Relaxed structures: P-3m1 TiSe2(0001) on P212121 ZnO2H2(010)

7 cells of TiSe2(0001) on 2 of ZnO2H2(010), with [1-540] along [100]; the film is strained by +3.9% and +1.6% in the plane and −1.3% along its normal. The learned potential PET-MAD placed the film on the substrate, for up to three pairs of terminations. DFT then relaxed up to 6 Å on each side of the interface, with the rest of the substrate held and the rest of the film rigid, and the same atoms of each slab alone.

The interface (64 H, 64 O, 28 Se, 14 Ti and 32 Zn atoms), relaxed in r2SCAN+rVV10:
202
Lattice="-9.5306 0 0 -4.7653 -8.4403 0 0 0 44.8" pbc="T T F"
O -8.974 -0.669 7.219
O -4.208 -0.669 7.219
H -9.71 -1.398 7.261
H -4.944 -1.398 7.261
H -8.804 -5.257 7.548
H -4.039 -5.257 7.548
O -6.123 -2.288 7.528
O -1.358 -2.288 7.528
Zn -9.771 -7.577 7.812
Zn -5.005 -7.577 7.812
O -8.816 -5.956 8.21
O -4.05 -5.956 8.21
H -10.597 -2.879 8.24
H -5.832 -2.879 8.24
Zn -7.454 -1.199 8.275
Zn -2.689 -1.199 8.275
H -12.086 -7.011 8.423
H -7.32 -7.011 8.423
O -11.467 -7.733 8.643
O -6.702 -7.733 8.643
O -10.037 -3.524 9.895
O -5.272 -3.524 9.895
Zn -9.183 -5.226 10.026
Zn -4.417 -5.226 10.026
H -9.331 -2.835 9.956
H -4.565 -2.835 9.956
O -7.947 -1.854 10.092
O -3.182 -1.854 10.092
H -10.789 -7.151 10.155
H -6.024 -7.151 10.155
O -10.351 -6.575 10.823
O -5.586 -6.575 10.823
H -8.306 -1.232 10.76
H -3.541 -1.232 10.76
Zn -6.802 -3.125 11.026
Zn -2.037 -3.125 11.026
H -11.701 -5.552 11.072
H -6.935 -5.552 11.072
O -7.661 -4.893 11.185
O -2.896 -4.893 11.185
O -8.987 -0.689 12.358
O -4.222 -0.689 12.358
Zn -9.875 -7.394 12.513
Zn -5.109 -7.394 12.513
H -9.71 -1.362 12.48
H -4.945 -1.362 12.48
H -8.315 -5.497 12.656
H -3.55 -5.497 12.656
O -6.285 -2.345 12.724
O -1.52 -2.345 12.724
O -8.668 -6.095 13.367
O -3.903 -6.095 13.367
H -10.698 -2.943 13.435
H -5.933 -2.943 13.435
H -12.092 -7.078 13.611
H -7.327 -7.078 13.611
Zn -7.492 -1.046 13.579
Zn -2.727 -1.046 13.579
O -11.37 -7.751 13.734
O -6.605 -7.751 13.734
O -10.074 -3.531 14.887
O -5.309 -3.531 14.887
Zn -9.187 -5.266 15.042
Zn -4.421 -5.266 15.042
H -9.351 -2.858 15.01
H -4.586 -2.858 15.01
H -10.746 -7.163 15.186
H -5.981 -7.163 15.186
O -8.011 -1.875 15.253
O -3.245 -1.875 15.253
O -10.393 -6.565 15.897
O -5.628 -6.565 15.897
H -8.363 -1.277 15.964
H -3.598 -1.277 15.964
H -11.734 -5.582 16.14
H -6.969 -5.582 16.14
Zn -6.804 -3.174 16.108
Zn -2.039 -3.174 16.108
O -7.691 -4.909 16.263
O -2.926 -4.909 16.263
O -8.987 -0.689 17.416
O -4.222 -0.689 17.416
H -9.71 -1.362 17.539
H -4.945 -1.362 17.539
Zn -9.875 -7.394 17.571
Zn -5.109 -7.394 17.571
H -8.315 -5.497 17.715
H -3.55 -5.497 17.715
O -6.285 -2.345 17.782
O -1.52 -2.345 17.782
O -8.668 -6.095 18.426
O -3.903 -6.095 18.426
H -10.698 -2.943 18.494
H -5.933 -2.943 18.494
Zn -7.492 -1.046 18.637
Zn -2.727 -1.046 18.637
H -12.092 -7.078 18.669
H -7.327 -7.078 18.669
O -11.37 -7.751 18.792
O -6.605 -7.751 18.792
O -10.074 -3.531 19.945
O -5.309 -3.531 19.945
Zn -9.187 -5.266 20.101
Zn -4.421 -5.266 20.101
H -9.351 -2.858 20.068
H -4.586 -2.858 20.068
H -10.746 -7.163 20.244
H -5.981 -7.163 20.244
O -8.011 -1.875 20.312
O -3.245 -1.875 20.312
O -10.393 -6.565 20.955
O -5.628 -6.565 20.955
H -8.363 -1.277 21.023
H -3.598 -1.277 21.023
H -11.734 -5.582 21.199
H -6.969 -5.582 21.199
Zn -6.804 -3.174 21.166
Zn -2.039 -3.174 21.166
O -7.687 -4.904 21.307
O -2.92 -4.902 21.304
O -9.009 -0.691 22.546
O -4.26 -0.658 22.466
Zn -5.115 -7.369 22.64
H -4.978 -1.326 22.588
Zn -9.904 -7.345 22.66
H -9.728 -1.356 22.652
H -3.569 -5.478 22.799
H -8.388 -5.433 22.85
O -6.332 -2.359 22.858
O -1.587 -2.377 22.889
O -3.935 -6.077 23.49
O -8.779 -6.016 23.538
H -10.73 -2.931 23.598
H -5.923 -2.931 23.55
Zn -2.749 -0.994 23.636
H -12.112 -7.073 23.742
H -7.353 -7.03 23.719
Zn -7.482 -1.033 23.711
O -11.399 -7.752 23.837
O -6.654 -7.723 23.779
O -5.226 -3.491 25.023
Zn -4.422 -5.327 25.227
O -10.021 -3.394 25.239
H -4.562 -2.791 25.181
Zn -9.264 -5.287 25.297
H -5.924 -7.16 25.413
H -9.311 -2.733 25.365
O -3.21 -1.653 25.442
H -10.798 -7.092 25.489
O -7.788 -1.773 25.53
H -3.418 -0.933 26.048
O -5.593 -6.547 26.093
Zn -6.769 -3.3 26.149
O -10.498 -6.451 26.159
H -6.902 -5.652 26.214
H -11.667 -5.497 26.227
Zn -2.122 -3.078 26.2
H -7.946 -1.077 26.18
O -7.634 -4.956 26.275
O -2.884 -4.79 26.251
Se -10.104 -8.328 28.666
Se -6.689 -7.131 28.694
Se -12.814 -5.94 28.744
Se -9.437 -4.723 28.723
Se -6.024 -3.486 28.68
Se -2.569 -2.339 28.7
Se -8.748 -1.112 28.701
Ti -12.136 -7.939 30.166
Ti -8.723 -6.719 30.155
Ti -5.318 -5.572 30.161
Ti -8.121 -3.139 30.21
Ti -4.687 -1.862 30.171
Ti -1.254 -0.658 30.181
Ti -11.478 -4.39 30.25
Se -4.013 -3.896 31.641
Se -3.306 -0.308 31.641
Se -4.662 -7.544 31.664
Se -10.769 -6.362 31.683
Se -7.377 -5.118 31.652
Se -10.128 -2.696 31.675
Se -6.705 -1.509 31.653
Se -10.133 -8.325 34.695
Se -6.729 -7.119 34.695
Se -12.856 -5.913 34.695
Se -9.453 -4.708 34.695
Se -6.049 -3.502 34.695
Se -2.645 -2.296 34.695
Se -8.772 -1.09 34.695
Ti -12.178 -7.907 36.18
Ti -8.774 -6.701 36.18
Ti -5.37 -5.496 36.18
Ti -11.497 -4.29 36.18
Ti -8.093 -3.084 36.18
Ti -4.689 -1.878 36.18
Ti -1.285 -0.673 36.18
Se -4.699 -7.511 37.659
Se -10.826 -6.305 37.659
Se -7.423 -5.099 37.659
Se -4.019 -3.894 37.659
Se -10.146 -2.688 37.659
Se -6.742 -1.482 37.659
Se -3.338 -0.277 37.659

The strained slab of P-3m1 TiSe2(0001) alone (28 Se and 14 Ti atoms), relaxed in r2SCAN+rVV10:
42
Lattice="-9.5306 0 0 -4.7653 -8.4403 0 0 0 22.4" pbc="T T F"
Se -10.102 -8.338 6.654
Se -6.696 -7.132 6.654
Se -12.824 -5.927 6.655
Se -9.421 -4.722 6.654
Se -6.016 -3.515 6.653
Se -2.613 -2.31 6.654
Se -8.74 -1.103 6.654
Ti -12.151 -7.938 8.139
Ti -8.745 -6.735 8.134
Ti -5.342 -5.527 8.138
Ti -11.47 -4.323 8.136
Ti -8.064 -3.117 8.133
Ti -4.664 -1.908 8.135
Ti -1.257 -0.707 8.136
Se -4.666 -7.531 9.616
Se -10.792 -6.324 9.616
Se -7.389 -5.117 9.615
Se -3.986 -3.913 9.615
Se -10.112 -2.707 9.615
Se -6.708 -1.502 9.615
Se -3.304 -0.294 9.615
Se -10.126 -8.331 12.67
Se -6.723 -7.126 12.67
Se -12.85 -5.92 12.67
Se -9.446 -4.714 12.67
Se -6.042 -3.508 12.67
Se -2.638 -2.303 12.67
Se -8.765 -1.097 12.67
Ti -12.171 -7.913 14.155
Ti -8.767 -6.708 14.155
Ti -5.363 -5.502 14.155
Ti -11.49 -4.296 14.155
Ti -8.086 -3.09 14.155
Ti -4.683 -1.885 14.155
Ti -1.279 -0.679 14.155
Se -4.693 -7.517 15.635
Se -10.82 -6.312 15.635
Se -7.416 -5.106 15.635
Se -4.012 -3.9 15.635
Se -10.139 -2.694 15.635
Se -6.735 -1.489 15.635
Se -3.331 -0.283 15.635
